Relaxed structures from a DFT study of a stack of α-In2Se3-type In2S3 (fourfold side down), α-In2Se3-type In2S3 (fourfold side up) and α-In2Se3-type In2S3 (fourfold side down) (bottom to top) in AbBcA BaCcB CaAbC stacking; sites lettered from the bottom, anions in capitals

They can include metastable forms, forms that only their symmetry keeps from distorting, and reference structures, such as a clean host or a free molecule. Many lattices were held, and may come from another functional.

A free-standing sheet (6 In and 9 S atoms), relaxed in r2SCAN+rVV10:
15
Lattice="3.3495 -1.9338 0 3.3495 1.9338 0 0 0 40" pbc="T T F"
S 0 0 7.467
In 2.233 0 8.613
S 2.233 0 10.997
In 4.466 0 12.626
S 0 0 13.826
S 2.233 0 16.811
In 0 0 18.011
S 4.466 0 19.639
In 4.466 0 22.023
S 2.233 0 23.165
S 4.466 0 26.187
In 0 0 27.329
S 0 0 29.713
In 2.233 0 31.343
S 4.466 0 32.545

A free-standing sheet (6 In and 9 S atoms), relaxed in rev-vdW-DF2:
15
Lattice="3.3693 -1.9453 0 3.3693 1.9453 0 0 0 40" pbc="T T F"
S 0 0 7.461
In 2.246 0 8.626
S 2.246 0 11.033
In 4.492 0 12.657
S 0 0 13.878
S 2.246 0 16.77
In 0 0 17.992
S 4.492 0 19.615
In 4.492 0 22.022
S 2.246 0 23.186
S 4.492 0 26.144
In 0 0 27.307
S 0 0 29.713
In 2.246 0 31.339
S 4.492 0 32.561

A free-standing sheet (6 In and 9 S atoms), relaxed in optB86b-vdW:
15
Lattice="3.3621 -1.9411 0 3.3621 1.9411 0 0 0 40" pbc="T T F"
S 0 0 7.456
In 2.241 0 8.625
S 2.241 0 11.029
In 4.483 0 12.654
S 0 0 13.877
S 2.241 0 16.77
In 0 0 17.994
S 4.483 0 19.618
In 4.483 0 22.023
S 2.241 0 23.19
S 4.483 0 26.144
In 0 0 27.31
S 0 0 29.713
In 2.241 0 31.339
S 4.483 0 32.563

A free-standing sheet (6 In and 9 S atoms), relaxed in LDA:
15
Lattice="3.3121 -1.9122 0 3.3121 1.9122 0 0 0 40" pbc="T T F"
S 0 0 7.734
In 2.208 0 8.884
S 2.208 0 11.257
In 4.416 0 12.846
S 0 0 14.055
S 2.208 0 16.818
In 0 0 18.028
S 4.416 0 19.616
In 4.416 0 21.991
S 2.208 0 23.141
S 4.416 0 25.966
In 0 0 27.117
S 0 0 29.489
In 2.208 0 31.08
S 4.416 0 32.286
